Relaxed crystal structures

ZnO2 (Pa-3), relaxed in HSE06:
{"group": "Pa-3", "cell": {"a": 4.884}, "sites": [["Zn", "4a", 0, 0, 0], ["O", "8c", 0.4142, 0.4142, 0.4142]]}

ZnSO4 (Pnma), relaxed in HSE06:
{"group": "Pnma", "cell": {"a": 8.625, "b": 6.77, "c": 4.798}, "sites": [["Zn", "4a", 0, 0, 0], ["S", "4c", 0.1777, 0.25, 0.4678], ["O", "4c", 0.1234, 0.25, 0.7592], ["O", "4c", 0.351, 0.25, 0.4555], ["O", "8d", 0.1249, 0.0701, 0.3291]]}

Zn2P2O7 (C2/c), relaxed in HSE06:
{"group": "C2/c", "cell": {"a": 6.929, "b": 8.281, "c": 9.223, "beta": 108.31}, "sites": [["Zn", "8f", 0.0359, 0.316, -0.0215], ["P", "8f", 0.1961, 0.0078, 0.2071], ["O", "4e", 0, 0.0628, 0.25], ["O", "8f", 0.3686, 0.9925, 0.3586], ["O", "8f", 0.2365, 0.151, 0.1164], ["O", "8f", 0.1574, 0.8541, 0.1173]]}

ZnSO4 (Pna21), relaxed in HSE06:
{"group": "Pna2_1", "cell": {"a": 8.565, "b": 4.918, "c": 6.914}, "sites": [["Zn", "4a", 0.0262, 0.0583, 0], ["S", "4a", 0.1844, 0.5602, 0.2185], ["O", "4a", 0.1339, 0.7071, 0.0457], ["O", "4a", 0.126, 0.2797, 0.2109], ["O", "4a", 0.1328, 0.6907, 0.3979], ["O", "4a", 0.1411, 0.0593, 0.7254]]}

ZnSO4 (P212121), relaxed in HSE06:
{"group": "P2_12_12_1", "cell": {"a": 8.564, "b": 6.912, "c": 4.919}, "sites": [["Zn", "4a", 0.0199, 0.034, 0.1898], ["S", "4a", 0.184, 0.2466, 0.6885], ["O", "4a", 0.1278, 0.0758, 0.5417], ["O", "4a", 0.1251, 0.2418, 0.9689], ["O", "4a", 0.1386, 0.4279, 0.5579], ["O", "4a", 0.3584, 0.2386, 0.6894]]}

ZnSO4 (Cmcm), relaxed in HSE06:
{"group": "Cmcm", "cell": {"a": 5.223, "b": 7.921, "c": 6.599}, "sites": [["Zn", "4a", 0, 0, 0], ["S", "4c", 0, 0.3468, 0.25], ["O", "8f", 0, 0.2456, 0.0659], ["O", "8g", 0.2317, 0.4568, 0.25]]}
